Relaxed surfaces of FeZn7 (Fm-3m)

Miller indices refer to the conventional cell with roughly a = 7.7 Å. A slab's termination, or an adsorbate's site, needn't be the most stable one. Unless it was free, the lattice is the bulk crystal's, which may come from another functional.

A (111) slab (2 Fe and 14 Zn atoms, net moment 4.5 μB), relaxed in RPBE with the first 8 atoms held:
16
Lattice="5.494 0 0 -2.747 4.7579 0 0 0 20.8687" pbc="T T F"
Zn 1.373 0.793 9.313
Zn 4.12 0.793 9.313
Fe 0 3.172 9.313
Zn 2.747 3.172 9.313
Zn 0 0 11.556
Zn 2.747 0 11.556
Zn -1.373 2.379 11.556
Zn 1.373 2.379 11.556
Zn 2.747 1.586 6.73
Zn 0 1.591 7.031
Zn -1.369 3.962 7.031
Zn 1.369 3.962 7.031
Fe 2.747 1.586 13.612
Zn 0 1.589 13.996
Zn -1.371 3.963 13.996
Zn 1.371 3.963 13.996

A (111) slab (2 Fe and 14 Zn atoms, net moment 4.5 μB), relaxed in RPBE with the first 8 atoms held:
16
Lattice="5.494 0 0 -2.747 4.7579 0 0 0 20.8687" pbc="T T F"
Zn 2.747 1.586 5.48
Zn 0 1.591 5.781
Zn -1.369 3.962 5.781
Zn 1.369 3.962 5.781
Zn 1.373 0.793 8.063
Zn 4.12 0.793 8.063
Fe 0 3.172 8.063
Zn 2.747 3.172 8.063
Zn -1.351 2.392 10.324
Zn 1.351 2.392 10.324
Zn 0 4.732 10.324
Zn 0 0 10.521
Fe 2.747 1.586 12.373
Zn 0 1.605 12.825
Zn -1.357 3.955 12.825
Zn 1.357 3.955 12.825

A (111) slab (2 Fe and 14 Zn atoms, net moment 4.6 μB), relaxed in RPBE with the first 8 atoms held:
16
Lattice="5.494 0 0 -2.747 4.7579 0 0 0 20.8687" pbc="T T F"
Zn 0 1.589 5.623
Zn -1.371 3.963 5.623
Zn 1.371 3.963 5.623
Fe 2.747 1.586 6.007
Zn 0 0 8.063
Zn 2.747 0 8.063
Zn -1.373 2.379 8.063
Zn 1.373 2.379 8.063
Fe 0 3.172 10.334
Zn 1.383 0.799 10.37
Zn 4.111 0.799 10.37
Zn 2.747 3.161 10.37
Zn 0 1.594 12.643
Zn -1.367 3.961 12.643
Zn 1.367 3.961 12.643
Zn 2.747 1.586 12.954

A (111) slab with Cl added as an adsorbate (1 Cl, 6 Fe and 42 Zn atoms, net moment 14.9 μB), relaxed in RPBE with the first 24 atoms held:
49
Lattice="0 9.5158 0 -8.241 4.7579 0 0 0 20.8687" pbc="T T F"
Zn -2.747 1.586 5.48
Zn -5.494 6.344 5.48
Zn 0 6.344 5.48
Zn 0 1.591 5.781
Zn -6.863 3.962 5.781
Zn -4.125 3.962 5.781
Zn -1.369 3.962 5.781
Zn -2.747 6.349 5.781
Zn -6.872 8.72 5.781
Zn -4.116 8.72 5.781
Zn -1.378 8.72 5.781
Zn -5.494 11.107 5.781
Zn -1.373 0.793 8.063
Fe -5.494 3.172 8.063
Zn -2.747 3.172 8.063
Fe 0 3.172 8.063
Zn -6.867 5.551 8.063
Zn -4.12 5.551 8.063
Zn -1.373 5.551 8.063
Zn -5.494 7.93 8.063
Fe -2.747 7.93 8.063
Zn 0 7.93 8.063
Zn -6.867 10.309 8.063
Zn -4.12 10.309 8.063
Zn -4.148 2.395 10.272
Zn -5.475 4.722 10.321
Zn -6.868 7.13 10.285
Zn -4.065 7.128 10.321
Zn -1.368 7.141 10.285
Zn -8.206 9.472 10.321
Zn -6.827 11.897 10.321
Zn -1.343 2.351 10.436
Zn -2.726 4.751 10.411
Zn -5.477 9.502 10.411
Zn -2.707 9.504 10.436
Zn -0.018 0.01 10.577
Fe -4.161 5.576 12.439
Fe -6.91 10.331 12.439
Zn -2.808 3.228 12.747
Zn -4.2 10.334 12.747
Fe -1.395 0.805 12.825
Zn -5.525 3.19 12.81
Zn -1.391 5.548 12.808
Zn -6.799 5.579 12.774
Zn -5.5 7.947 12.808
Zn -2.798 7.872 12.76
Zn -8.216 8.002 12.76
Zn -8.231 12.614 12.774
Cl -1.365 0.788 15.015

A (111) slab with Cl added as an adsorbate (1 Cl, 6 Fe and 42 Zn atoms, net moment 14.8 μB), relaxed in RPBE with the first 24 atoms held:
49
Lattice="0 9.5158 0 -8.241 4.7579 0 0 0 20.8687" pbc="T T F"
Zn -2.747 1.586 5.48
Zn -5.494 6.344 5.48
Zn 0 6.344 5.48
Zn 0 1.591 5.781
Zn -6.863 3.962 5.781
Zn -4.125 3.962 5.781
Zn -1.369 3.962 5.781
Zn -2.747 6.349 5.781
Zn -6.872 8.72 5.781
Zn -4.116 8.72 5.781
Zn -1.378 8.72 5.781
Zn -5.494 11.107 5.781
Zn -1.373 0.793 8.063
Fe -5.494 3.172 8.063
Zn -2.747 3.172 8.063
Fe 0 3.172 8.063
Zn -6.867 5.551 8.063
Zn -4.12 5.551 8.063
Zn -1.373 5.551 8.063
Zn -5.494 7.93 8.063
Fe -2.747 7.93 8.063
Zn 0 7.93 8.063
Zn -6.867 10.309 8.063
Zn -4.12 10.309 8.063
Zn -2.865 9.335 10.192
Zn -6.685 11.899 10.187
Zn -5.502 4.733 10.302
Zn -8.156 9.603 10.315
Zn -4.076 11.794 10.325
Zn -1.409 2.373 10.376
Zn -2.72 4.76 10.379
Zn -1.36 7.121 10.373
Zn -6.968 7.241 10.377
Zn -4.279 7.146 10.487
Zn -0.052 9.493 10.488
Zn -5.561 9.594 11.856
Fe -2.933 10.49 12.365
Fe -7.592 11.358 12.4
Zn -4.198 5.236 12.66
Zn -0.413 1.549 12.825
Zn -6.773 4.386 12.841
Fe -6.049 6.985 12.795
Zn -1.696 5.867 12.922
Zn -1.125 8.497 12.877
Zn -7.956 8.816 12.913
Zn -5.038 11.991 12.884
Zn -2.454 3.346 12.972
Zn -3.627 8.076 13.028
Cl -5.296 7.497 14.893

A (111) slab (6 Fe and 42 Zn atoms, net moment 14.7 μB), relaxed in RPBE with the first 24 atoms held:
48
Lattice="0 9.5158 0 -8.241 4.7579 0 0 0 20.8687" pbc="T T F"
Zn -2.747 1.586 5.48
Zn -5.494 6.344 5.48
Zn 0 6.344 5.48
Zn 0 1.591 5.781
Zn -6.863 3.962 5.781
Zn -4.125 3.962 5.781
Zn -1.369 3.962 5.781
Zn -2.747 6.349 5.781
Zn -6.872 8.72 5.781
Zn -4.116 8.72 5.781
Zn -1.378 8.72 5.781
Zn -5.494 11.107 5.781
Zn -1.373 0.793 8.063
Fe -5.494 3.172 8.063
Zn -2.747 3.172 8.063
Fe 0 3.172 8.063
Zn -6.867 5.551 8.063
Zn -4.12 5.551 8.063
Zn -1.373 5.551 8.063
Zn -5.494 7.93 8.063
Fe -2.747 7.93 8.063
Zn 0 7.93 8.063
Zn -6.867 10.309 8.063
Zn -4.12 10.309 8.063
Zn -4.115 2.376 10.317
Zn -1.318 2.369 10.347
Zn -5.458 4.714 10.349
Zn -6.861 7.132 10.315
Zn -4.064 7.127 10.349
Zn -1.366 7.134 10.315
Zn -8.204 9.472 10.349
Zn -2.711 9.473 10.347
Zn -6.812 11.886 10.349
Zn -8.213 4.742 10.463
Zn -2.72 4.743 10.459
Zn -5.468 9.5 10.459
Fe -1.429 0.825 12.464
Fe -4.175 5.583 12.464
Fe -6.923 10.34 12.464
Zn -5.533 3.194 12.835
Zn -2.777 3.183 12.821
Zn -0.036 3.192 12.829
Zn -6.891 5.571 12.824
Zn -1.398 5.568 12.822
Zn -5.521 7.942 12.822
Zn -0.029 7.94 12.824
Zn -2.782 7.951 12.829
Zn -4.145 10.33 12.821

A (111) slab with OH added as an adsorbate (6 Fe, 1 H, 1 O and 42 Zn atoms, net moment 14.8 μB), relaxed in RPBE with the first 24 atoms held:
50
Lattice="0 9.5158 0 -8.241 4.7579 0 0 0 20.8687" pbc="T T F"
Zn -2.747 1.586 5.48
Zn -5.494 6.344 5.48
Zn 0 6.344 5.48
Zn 0 1.591 5.781
Zn -6.863 3.962 5.781
Zn -4.125 3.962 5.781
Zn -1.369 3.962 5.781
Zn -2.747 6.349 5.781
Zn -6.872 8.72 5.781
Zn -4.116 8.72 5.781
Zn -1.378 8.72 5.781
Zn -5.494 11.107 5.781
Zn -1.373 0.793 8.063
Fe -5.494 3.172 8.063
Zn -2.747 3.172 8.063
Fe 0 3.172 8.063
Zn -6.867 5.551 8.063
Zn -4.12 5.551 8.063
Zn -1.373 5.551 8.063
Zn -5.494 7.93 8.063
Fe -2.747 7.93 8.063
Zn 0 7.93 8.063
Zn -6.867 10.309 8.063
Zn -4.12 10.309 8.063
Zn -2.877 9.327 10.178
Zn -6.696 11.906 10.199
Zn -5.526 4.751 10.305
Zn -6.98 7.229 10.348
Zn -8.158 9.594 10.3
Zn -4.082 11.802 10.331
Zn -1.415 2.359 10.393
Zn -2.728 4.752 10.37
Zn -1.373 7.107 10.366
Zn -0.074 9.484 10.506
Zn -4.275 7.155 10.576
Zn -5.551 9.547 11.795
Fe -2.947 10.436 12.365
Fe -7.599 11.29 12.405
Zn -4.207 5.137 12.657
Fe -6.053 6.899 12.748
Zn -6.789 4.317 12.847
Zn -7.961 8.743 12.85
Zn -0.42 1.481 12.861
Zn -1.714 5.813 12.904
Zn -1.144 8.429 12.875
Zn -5.053 11.919 12.891
Zn -2.448 3.284 12.982
Zn -3.639 8.107 13.234
O -5.158 7.44 14.433
H -5.608 8.192 14.857

A (111) slab (6 Fe and 42 Zn atoms, net moment 14.6 μB), relaxed in RPBE with the first 24 atoms held:
48
Lattice="0 9.5158 0 -8.241 4.7579 0 0 0 20.8687" pbc="T T F"
Zn -2.747 1.586 5.48
Zn -5.494 6.344 5.48
Zn 0 6.344 5.48
Zn 0 1.591 5.781
Zn -6.863 3.962 5.781
Zn -4.125 3.962 5.781
Zn -1.369 3.962 5.781
Zn -2.747 6.349 5.781
Zn -6.872 8.72 5.781
Zn -4.116 8.72 5.781
Zn -1.378 8.72 5.781
Zn -5.494 11.107 5.781
Zn -1.373 0.793 8.063
Fe -5.494 3.172 8.063
Zn -2.747 3.172 8.063
Fe 0 3.172 8.063
Zn -6.867 5.551 8.063
Zn -4.12 5.551 8.063
Zn -1.373 5.551 8.063
Zn -5.494 7.93 8.063
Fe -2.747 7.93 8.063
Zn 0 7.93 8.063
Zn -6.867 10.309 8.063
Zn -4.12 10.309 8.063
Zn -7.047 7.162 10.205
Zn -2.674 9.348 10.207
Zn -6.753 12.037 10.206
Zn -1.415 2.259 10.355
Zn -4.097 2.374 10.394
Zn -2.748 4.762 10.448
Zn -0.006 4.778 10.395
Zn -5.58 4.858 10.356
Zn -4.135 7.122 10.396
Zn -1.244 7.161 10.355
Zn -5.493 9.516 10.538
Zn -0.001 0.01 11.934
Fe -6.203 6.55 12.44
Fe -2.563 10.398 12.437
Fe -7.717 11.623 12.439
Zn -0.486 2.44 12.939
Zn -3.042 3.289 12.914
Zn -5.894 3.969 12.941
Zn -1.322 5.251 12.915
Zn -3.881 5.758 12.916
Zn -1.864 7.889 12.935
Zn -4.394 8.429 12.895
Zn -6.993 9.117 12.897
Zn -5.097 11.025 12.892

A (111) slab with N added as an adsorbate (2 Fe, 1 N and 14 Zn atoms, net moment 4.5 μB), relaxed in RPBE with the first 8 atoms held:
17
Lattice="5.494 0 0 -2.747 4.7579 0 0 0 20.8687" pbc="T T F"
Zn 2.747 1.586 5.48
Zn 0 1.591 5.781
Zn -1.369 3.962 5.781
Zn 1.369 3.962 5.781
Zn 1.373 0.793 8.063
Zn 4.12 0.793 8.063
Fe 0 3.172 8.063
Zn 2.747 3.172 8.063
Zn 1.338 2.353 10.315
Zn -0.041 4.74 10.315
Zn -1.368 2.382 10.355
Zn 2.737 4.752 10.382
Fe 2.613 1.509 12.521
Zn 1.23 3.882 12.557
Zn -0.333 1.519 13.067
Zn -1.598 3.711 13.067
N 1.422 0.821 13.603

A (111) slab with N added as an adsorbate (2 Fe, 1 N and 14 Zn atoms, net moment 4.5 μB), relaxed in RPBE with the first 8 atoms held:
17
Lattice="5.494 0 0 -2.747 4.7579 0 0 0 20.8687" pbc="T T F"
Zn 2.747 1.586 5.48
Zn 0 1.591 5.781
Zn -1.369 3.962 5.781
Zn 1.369 3.962 5.781
Zn 1.373 0.793 8.063
Zn 4.12 0.793 8.063
Fe 0 3.172 8.063
Zn 2.747 3.172 8.063
Zn -1.37 2.381 10.334
Zn 1.352 2.395 10.299
Zn 0.003 4.731 10.299
Zn 0.063 0.036 10.441
Fe 2.77 1.599 12.479
Zn 1.395 3.977 12.556
Zn 0.253 1.603 13.107
Zn -1.232 4.176 13.107
N 3.968 2.291 13.552

A (111) slab (2 Fe and 14 Zn atoms, net moment 5.1 μB), relaxed in RPBE with the first 8 atoms held:
16
Lattice="5.494 0 0 -2.747 4.7579 0 0 0 20.8687" pbc="T T F"
Zn 2.747 1.586 5.48
Zn 0 1.591 5.781
Zn -1.369 3.962 5.781
Zn 1.369 3.962 5.781
Zn 1.373 0.793 8.063
Zn 4.12 0.793 8.063
Fe 0 3.172 8.063
Zn 2.747 3.172 8.063
Zn -1.369 2.382 10.333
Zn 1.339 2.386 10.33
Zn -0.012 4.724 10.33
Zn 2.736 4.752 10.478
Fe 2.726 1.574 12.401
Zn -0.021 1.589 12.853
Zn -1.381 3.945 12.853
Zn 1.339 3.945 12.855

A (111) slab (2 Fe and 14 Zn atoms, net moment 5.2 μB), relaxed in r2SCAN with the first 8 atoms held:
16
Lattice="5.353 0 0 -2.6765 4.6359 0 0 0 20.6961" pbc="T T F"
Zn -1.337 2.319 5.65
Zn 1.337 2.319 5.65
Zn 0 4.634 5.65
Fe 0 0 5.951
Zn 0 1.545 8.005
Zn 2.677 1.545 8.005
Zn -1.338 3.863 8.005
Zn 1.338 3.863 8.005
Zn 1.333 0.77 10.246
Zn 4.02 0.77 10.246
Fe 0 3.091 10.195
Zn 2.677 3.096 10.246
Zn -1.335 2.32 12.471
Zn 1.335 2.32 12.471
Zn 0 4.632 12.471
Zn 0 0 12.619

A (111) slab (2 Fe and 14 Zn atoms, net moment 5.2 μB), relaxed in r2SCAN with the first 8 atoms held:
16
Lattice="5.353 0 0 -2.6765 4.6359 0 0 0 20.6961" pbc="T T F"
Zn 0 0 5.637
Zn 2.677 0.001 5.77
Zn 1.339 2.317 5.77
Zn 4.014 2.317 5.77
Zn 1.338 0.773 8.005
Zn 4.015 0.773 8.005
Fe 0 3.091 8.005
Zn 2.677 3.091 8.005
Zn 0 1.569 10.21
Zn -1.317 3.851 10.21
Zn 1.317 3.851 10.21
Zn 2.677 1.545 10.32
Fe 0 0 12.257
Zn -1.329 2.323 12.607
Zn 1.329 2.323 12.607
Zn 0 4.626 12.607

A (111) slab with Cl added as an adsorbate (1 Cl, 6 Fe and 42 Zn atoms, net moment 15.4 μB), relaxed in r2SCAN with the first 24 atoms held:
49
Lattice="0 9.2717 0 -8.0295 4.6359 0 0 0 20.6961" pbc="T T F"
Zn 0 0 5.637
Zn -2.677 4.636 5.637
Zn -5.353 9.272 5.637
Zn -4.014 2.317 5.77
Zn -1.339 2.317 5.77
Zn -5.353 4.637 5.77
Zn 0 4.637 5.77
Zn -6.69 6.953 5.77
Zn -4.016 6.953 5.77
Zn -1.337 6.953 5.77
Zn -2.677 9.273 5.77
Zn -6.692 11.589 5.77
Zn -1.338 0.773 8.005
Fe -5.353 3.091 8.005
Zn -2.677 3.091 8.005
Fe 0 3.091 8.005
Zn -6.691 5.408 8.005
Zn -4.015 5.408 8.005
Zn -1.338 5.408 8.005
Zn -5.353 7.726 8.005
Fe -2.677 7.726 8.005
Zn 0 7.726 8.005
Zn -6.691 10.044 8.005
Zn -4.015 10.044 8.005
Zn -1.305 3.84 10.214
Zn -4.026 3.852 10.197
Zn -2.685 6.198 10.193
Zn -6.71 8.498 10.193
Zn -3.978 8.481 10.214
Zn -5.349 10.832 10.197
Zn -2.682 1.548 10.282
Zn -6.656 3.843 10.314
Zn -8.028 6.178 10.256
Zn -5.35 6.185 10.301
Zn -0.001 6.177 10.301
Zn -1.335 8.499 10.256
Fe -2.65 4.597 12.252
Fe -5.307 9.268 12.252
Fe -8.002 4.62 12.419
Zn -1.377 6.901 12.518
Zn -6.665 7.014 12.518
Zn -3.992 2.305 12.565
Zn -1.324 2.303 12.599
Zn -0.02 4.585 12.633
Zn -5.207 4.699 12.629
Zn -3.981 6.996 12.633
Zn -2.657 9.267 12.599
Zn -6.673 11.432 12.629
Cl -6.982 4.031 14.429

A (111) slab with Cl added as an adsorbate (1 Cl, 6 Fe and 42 Zn atoms, net moment 15.5 μB), relaxed in r2SCAN with the first 24 atoms held:
49
Lattice="0 9.2717 0 -8.0295 4.6359 0 0 0 20.6961" pbc="T T F"
Zn 0 0 5.637
Zn -2.677 4.636 5.637
Zn -5.353 9.272 5.637
Zn -4.014 2.317 5.77
Zn -1.339 2.317 5.77
Zn -5.353 4.637 5.77
Zn 0 4.637 5.77
Zn -6.69 6.953 5.77
Zn -4.016 6.953 5.77
Zn -1.337 6.953 5.77
Zn -2.677 9.273 5.77
Zn -6.692 11.589 5.77
Zn -1.338 0.773 8.005
Fe -5.353 3.091 8.005
Zn -2.677 3.091 8.005
Fe 0 3.091 8.005
Zn -6.691 5.408 8.005
Zn -4.015 5.408 8.005
Zn -1.338 5.408 8.005
Zn -5.353 7.726 8.005
Fe -2.677 7.726 8.005
Zn 0 7.726 8.005
Zn -6.691 10.044 8.005
Zn -4.015 10.044 8.005
Zn -1.33 3.847 10.194
Zn -4.034 3.851 10.173
Zn -2.687 6.213 10.192
Zn -6.711 8.485 10.174
Zn -3.992 8.474 10.189
Zn -5.362 10.832 10.196
Zn -0.005 1.559 10.3
Zn -0.024 6.154 10.275
Zn -1.343 8.496 10.258
Zn -2.714 10.81 10.277
Zn -6.682 13.123 10.296
Zn -5.376 6.168 10.437
Fe -2.691 4.638 12.235
Fe -5.356 9.255 12.235
Fe -0.047 9.243 12.421
Zn -1.432 2.359 12.538
Zn -6.703 11.489 12.536
Zn -5.227 4.527 12.616
Zn -0.064 4.637 12.623
Zn -1.352 6.943 12.586
Zn -3.979 6.974 12.599
Zn -6.722 7.119 12.627
Zn -2.691 9.264 12.587
Zn -4.046 11.534 12.632
Cl -6.974 5.249 14.373

A (111) slab with Cl added as an adsorbate (1 Cl, 6 Fe and 42 Zn atoms, net moment 15.6 μB), relaxed in r2SCAN with the first 24 atoms held:
49
Lattice="0 9.2717 0 -8.0295 4.6359 0 0 0 20.6961" pbc="T T F"
Zn -4.016 2.319 5.65
Zn -1.337 2.319 5.65
Zn -5.353 4.634 5.65
Zn 0 4.634 5.65
Zn -6.692 6.954 5.65
Zn -4.014 6.954 5.65
Zn -1.339 6.954 5.65
Zn -2.677 9.27 5.65
Zn -6.69 11.59 5.65
Fe 0 0 5.951
Fe -2.677 4.636 5.951
Fe -5.353 9.272 5.951
Zn -2.677 1.545 8.005
Zn 0 1.545 8.005
Zn -6.691 3.863 8.005
Zn -4.015 3.863 8.005
Zn -1.338 3.863 8.005
Zn -5.353 6.181 8.005
Zn -2.677 6.181 8.005
Zn 0 6.181 8.005
Zn -6.691 8.499 8.005
Zn -4.015 8.499 8.005
Zn -1.338 8.499 8.005
Zn -5.353 10.817 8.005
Fe -0.005 3.087 10.19
Zn -1.329 5.413 10.238
Zn -5.358 7.707 10.239
Fe -2.681 7.723 10.19
Zn -1.356 10.049 10.238
Zn -2.687 3.1 10.255
Zn -6.705 5.395 10.253
Zn -4.011 5.395 10.254
Zn 0 7.736 10.254
Zn -6.683 10.04 10.256
Zn -4.033 10.04 10.256
Fe -5.359 12.359 10.272
Zn -1.336 2.326 12.486
Zn -0.001 4.614 12.484
Zn -5.361 4.712 12.521
Zn -2.633 4.661 12.547
Zn -6.716 6.949 12.486
Zn -4.006 6.949 12.487
Zn -1.357 6.962 12.485
Zn -5.361 9.205 12.546
Zn -2.691 9.25 12.484
Zn -0.059 9.296 12.548
Zn -6.774 11.543 12.527
Zn -3.948 11.543 12.527
Cl -5.36 12.352 14.463

A (111) slab with OH added as an adsorbate (6 Fe, 1 H, 1 O and 42 Zn atoms, net moment 15.4 μB), relaxed in r2SCAN with the first 24 atoms held:
50
Lattice="0 9.2717 0 -8.0295 4.6359 0 0 0 20.6961" pbc="T T F"
Zn 0 0 5.637
Zn -2.677 4.636 5.637
Zn -5.353 9.272 5.637
Zn -4.014 2.317 5.77
Zn -1.339 2.317 5.77
Zn -5.353 4.637 5.77
Zn 0 4.637 5.77
Zn -6.69 6.953 5.77
Zn -4.016 6.953 5.77
Zn -1.337 6.953 5.77
Zn -2.677 9.273 5.77
Zn -6.692 11.589 5.77
Zn -1.338 0.773 8.005
Fe -5.353 3.091 8.005
Zn -2.677 3.091 8.005
Fe 0 3.091 8.005
Zn -6.691 5.408 8.005
Zn -4.015 5.408 8.005
Zn -1.338 5.408 8.005
Zn -5.353 7.726 8.005
Fe -2.677 7.726 8.005
Zn 0 7.726 8.005
Zn -6.691 10.044 8.005
Zn -4.015 10.044 8.005
Zn 0 1.58 10.187
Zn -4.014 3.849 10.193
Zn -6.663 3.867 10.21
Zn -1.305 3.852 10.232
Zn -2.693 6.222 10.203
Zn -6.725 8.488 10.232
Zn -4.016 8.485 10.194
Zn -1.367 8.502 10.209
Zn -5.337 10.858 10.203
Zn 0 6.217 10.299
Zn -2.648 1.547 10.377
Zn -5.382 6.183 10.377
Fe -2.65 4.713 12.245
Fe -0.002 9.217 12.243
Fe -5.381 9.349 12.245
Zn -5.284 4.584 12.56
Zn -0.001 4.736 12.567
Zn -3.964 6.935 12.642
Zn -1.36 6.992 12.603
Zn -2.747 9.22 12.561
Zn -6.671 11.628 12.603
Zn -4.066 11.571 12.642
Zn -1.563 2.546 12.783
Zn -6.467 7.183 12.784
O 0 1.509 13.574
H 0 1.271 14.508

A (111) slab with OH added as an adsorbate (6 Fe, 1 H, 1 O and 42 Zn atoms, net moment 15.6 μB), relaxed in r2SCAN with the first 24 atoms held:
50
Lattice="0 9.2717 0 -8.0295 4.6359 0 0 0 20.6961" pbc="T T F"
Zn 0 0 5.637
Zn -2.677 4.636 5.637
Zn -5.353 9.272 5.637
Zn -4.014 2.317 5.77
Zn -1.339 2.317 5.77
Zn -5.353 4.637 5.77
Zn 0 4.637 5.77
Zn -6.69 6.953 5.77
Zn -4.016 6.953 5.77
Zn -1.337 6.953 5.77
Zn -2.677 9.273 5.77
Zn -6.692 11.589 5.77
Zn -1.338 0.773 8.005
Fe -5.353 3.091 8.005
Zn -2.677 3.091 8.005
Fe 0 3.091 8.005
Zn -6.691 5.408 8.005
Zn -4.015 5.408 8.005
Zn -1.338 5.408 8.005
Zn -5.353 7.726 8.005
Fe -2.677 7.726 8.005
Zn 0 7.726 8.005
Zn -6.691 10.044 8.005
Zn -4.015 10.044 8.005
Zn -1.326 3.847 10.193
Zn -4.04 3.858 10.186
Zn -2.681 6.212 10.184
Zn -6.706 8.476 10.186
Zn -3.988 8.476 10.183
Zn -1.352 8.489 10.236
Zn -5.358 10.832 10.194
Zn -0.019 6.148 10.285
Zn -8.027 6.197 10.288
Zn -2.712 10.813 10.285
Zn -6.674 13.124 10.289
Zn -5.376 6.165 10.454
Fe -2.684 4.653 12.232
Fe -5.338 9.249 12.232
Fe -0.054 9.236 12.375
Zn -1.436 2.377 12.531
Zn -6.685 11.467 12.53
Zn -0.072 4.647 12.635
Zn -3.944 6.991 12.576
Zn -1.332 6.953 12.594
Zn -2.67 9.27 12.595
Zn -4.036 11.514 12.634
Zn -5.159 4.494 12.702
Zn -6.713 7.183 12.702
O -6.779 5.35 13.695
H -6.916 5.269 14.646

A (111) slab (3 Fe and 21 Zn atoms, net moment 7.6 μB), relaxed in r2SCAN with the first 8 atoms held:
24
Lattice="5.353 0 0 -2.6765 4.6359 0 0 0 25.0668" pbc="T T F"
Zn 1.338 0.773 11.441
Zn 4.015 0.773 11.441
Fe 0 3.091 11.441
Zn 2.677 3.091 11.441
Zn 0 0 13.626
Zn 2.677 0 13.626
Zn -1.338 2.318 13.626
Zn 1.338 2.318 13.626
Zn -1.327 2.324 6.846
Zn 1.327 2.324 6.846
Zn 0 4.623 6.846
Fe 0 0 7.213
Zn 2.677 1.545 9.116
Zn 0 1.566 9.247
Zn -1.32 3.853 9.247
Zn 1.32 3.853 9.247
Fe 2.677 1.545 15.782
Zn 0 1.553 15.854
Zn -1.332 3.86 15.854
Zn 1.332 3.86 15.854
Zn 1.342 0.775 18.075
Zn 4.011 0.775 18.075
Zn 2.677 3.087 18.075
Zn 0 3.091 18.235

A (110) slab (4 Fe and 28 Zn atoms, net moment 9.9 μB), relaxed in r2SCAN:
32
Lattice="5.353 0 0 0 7.5703 0 0 0 24.846" pbc="T T F"
Zn 1.321 1.822 7.203
Zn 4.032 1.822 7.203
Zn 0 3.852 8.142
Zn 2.677 7.496 8.231
Zn 2.677 3.751 8.312
Fe 0 0.108 8.585
Zn 1.331 5.642 9.517
Zn 4.022 5.642 9.517
Zn 1.341 1.952 9.858
Zn 4.012 1.952 9.858
Zn 2.677 7.518 10.977
Zn 0 3.832 11.081
Fe 2.677 3.816 11.084
Zn 0 7.556 11.115
Zn 1.338 5.684 12.356
Zn 4.015 5.684 12.356
Zn 1.338 1.899 12.49
Zn 4.015 1.899 12.49
Zn 2.677 3.771 13.731
Fe 0 0.031 13.762
Zn 2.677 0.047 13.765
Zn 0 3.733 13.869
Zn 1.336 5.737 14.988
Zn 4.017 5.737 14.988
Zn 1.345 1.857 15.329
Zn 4.008 1.857 15.329
Fe 2.677 3.893 16.261
Zn 0 7.536 16.534
Zn 0 3.711 16.615
Zn 2.677 0.067 16.704
Zn 1.356 5.607 17.644
Zn 3.997 5.607 17.644

A (211) slab (7 Fe and 49 Zn atoms, net moment 16.3 μB), relaxed in r2SCAN:
56
Lattice="5.353 0 0 0 13.1122 0 0 0 24.957" pbc="T T F"
Zn 4.237 8.229 7.333
Zn 3.784 1.601 7.423
Zn 0.945 1.749 7.683
Zn 2.858 6.114 7.699
Zn 5.17 12.619 7.737
Zn 0.188 6.208 7.837
Fe 2.449 12.771 8.2
Zn 1.162 10.544 8.335
Zn 3.855 10.578 8.325
Zn 4.228 3.946 8.489
Zn 1.492 4.16 8.587
Zn 2.544 8.516 9.255
Fe 5.319 8.568 9.513
Zn 2.605 2.097 9.59
Zn 4.018 6.403 10.15
Zn 1.113 0.018 10.249
Zn 1.368 6.42 10.167
Zn 3.941 13.075 10.204
Zn 2.553 10.896 10.656
Zn 5.233 10.863 10.812
Zn 0.021 4.237 10.876
Fe 2.696 4.288 10.968
Zn 1.328 8.729 11.699
Zn 3.952 8.735 11.7
Zn 1.268 2.155 11.839
Zn 4 2.153 11.754
Zn 2.59 0 12.478
Fe 5.238 0 12.478
Zn 2.672 6.556 12.478
Zn 5.332 6.556 12.478
Zn 1.268 10.958 13.118
Zn 4 10.959 13.203
Zn 1.328 4.383 13.258
Zn 3.952 4.378 13.257
Fe 2.696 8.824 13.989
Zn 5.233 2.249 14.145
Zn 0.021 8.875 14.081
Zn 2.553 2.216 14.301
Zn 1.113 13.094 14.708
Zn 3.941 0.037 14.753
Zn 1.368 6.692 14.79
Zn 4.018 6.709 14.807
Fe 5.319 4.544 15.444
Zn 2.605 11.015 15.367
Zn 2.544 4.596 15.702
Zn 1.492 8.952 16.37
Zn 4.228 9.166 16.468
Zn 3.855 2.535 16.632
Zn 1.162 2.568 16.622
Fe 2.449 0.341 16.757
Zn 0.188 6.904 17.12
Zn 5.17 0.493 17.22
Zn 2.858 6.998 17.258
Zn 0.945 11.363 17.274
Zn 3.784 11.511 17.534
Zn 4.237 4.883 17.624

A (331) slab (6 Fe and 42 Zn atoms, net moment 15 μB), relaxed in r2SCAN with the first 20 atoms held:
48
Lattice="5.353 0 0 2.6765 11.6666 0 0 0 24.5605" pbc="T T F"
Zn 2.677 0.614 10.543
Zn 5.353 0.614 10.543
Zn 4.015 6.447 10.543
Zn 6.691 6.447 10.543
Zn 1.338 2.763 11.412
Zn 4.015 2.763 11.412
Zn 2.677 8.596 11.412
Fe 5.353 8.596 11.412
Zn 2.677 4.912 12.28
Zn 5.353 4.912 12.28
Zn 4.015 10.746 12.28
Zn 6.691 10.746 12.28
Zn 2.677 1.228 13.149
Fe 5.353 1.228 13.149
Zn 4.015 7.061 13.149
Zn 6.691 7.061 13.149
Zn 1.338 3.377 14.017
Zn 4.015 3.377 14.017
Zn 2.677 9.211 14.017
Zn 5.353 9.211 14.017
Zn 5.353 3.869 7.042
Zn 2.676 3.884 7.164
Zn 4.019 5.946 7.865
Zn 6.687 5.945 7.865
Zn 2.677 0.004 7.97
Fe 5.353 0.03 8.149
Zn 1.338 2.178 8.583
Zn 4.015 2.178 8.583
Zn 2.677 8.041 8.554
Zn 5.353 7.964 8.745
Zn 4.025 10.039 9.562
Zn 6.682 10.039 9.561
Fe 2.676 4.314 9.744
Zn 5.353 4.309 9.687
Fe 2.676 5.554 14.817
Zn 3.996 11.508 14.888
Zn 6.709 11.508 14.888
Zn 5.352 5.608 14.954
Zn 4.001 7.592 15.923
Zn 6.704 7.592 15.923
Fe 5.352 9.817 16.395
Zn 1.372 4.215 16.555
Zn 3.979 4.215 16.556
Zn 2.676 9.669 16.72
Zn 5.352 2.197 17.313
Zn 2.676 2.177 17.362
Zn 1.338 0.009 17.517
Zn 4.014 0.009 17.518
